Relaxed crystal structures

TaPt2Cu (Pmmn), relaxed in r2SCAN:
{"group": "Pmmn", "origin": 2, "cell": {"a": 4.551, "b": 5.493, "c": 4.737}, "sites": [["Ta", "2a", 0.25, 0.25, 0.1615], ["Pt", "4e", 0.25, 0.5013, 0.6815], ["Cu", "2b", 0.25, 0.75, 0.1765]]}

YPdAg2 (Pmmn), relaxed in r2SCAN:
{"group": "Pmmn", "origin": 2, "cell": {"a": 4.984, "b": 5.619, "c": 5.428}, "sites": [["Y", "2a", 0.25, 0.25, 0.1294], ["Pd", "2b", 0.25, 0.75, 0.1711], ["Ag", "4e", 0.25, 0.5026, 0.641]]}

YPdAu2 (Pmmn), relaxed in LDA:
{"group": "Pmmn", "origin": 2, "cell": {"a": 4.889, "b": 5.556, "c": 5.218}, "sites": [["Y", "2a", 0.25, 0.25, 0.1484], ["Pd", "2b", 0.25, 0.75, 0.1765], ["Au", "4e", 0.25, 0.5018, 0.6594]]}

TaPdPt2 (Pmmn), relaxed in LDA:
{"group": "Pmmn", "origin": 2, "cell": {"a": 4.511, "b": 5.485, "c": 4.817}, "sites": [["Ta", "2a", 0.25, 0.25, 0.1623], ["Pd", "2b", 0.25, 0.75, 0.1649], ["Pt", "4e", 0.25, 0.0006, 0.6707]]}
